Relaxed crystal structures

ZrV2 (Fd-3m), no spin, relaxed in r2SCAN:
{"group": "Fd-3m", "origin": 2, "cell": {"a": 7.332}, "sites": [["Zr", "8a", 0.125, 0.125, 0.125], ["V", "16d", 0.5, 0.5, 0.5]]}

Zr2V4H (Cm), no spin, relaxed in r2SCAN:
{"group": "Cm", "cell": {"a": 9.017, "b": 5.219, "c": 5.315, "beta": 125.66}, "sites": [["Zr", "2a", 0, 0, 0], ["Zr", "2a", 0.2548, 0, 0.7669], ["V", "2a", 0.6208, 0, 0.375], ["V", "2a", 0.6333, 0, 0.8971], ["V", "4b", 0.3865, 0.2546, 0.3853], ["H", "2a", 0.2573, 0, 0.3918]]}
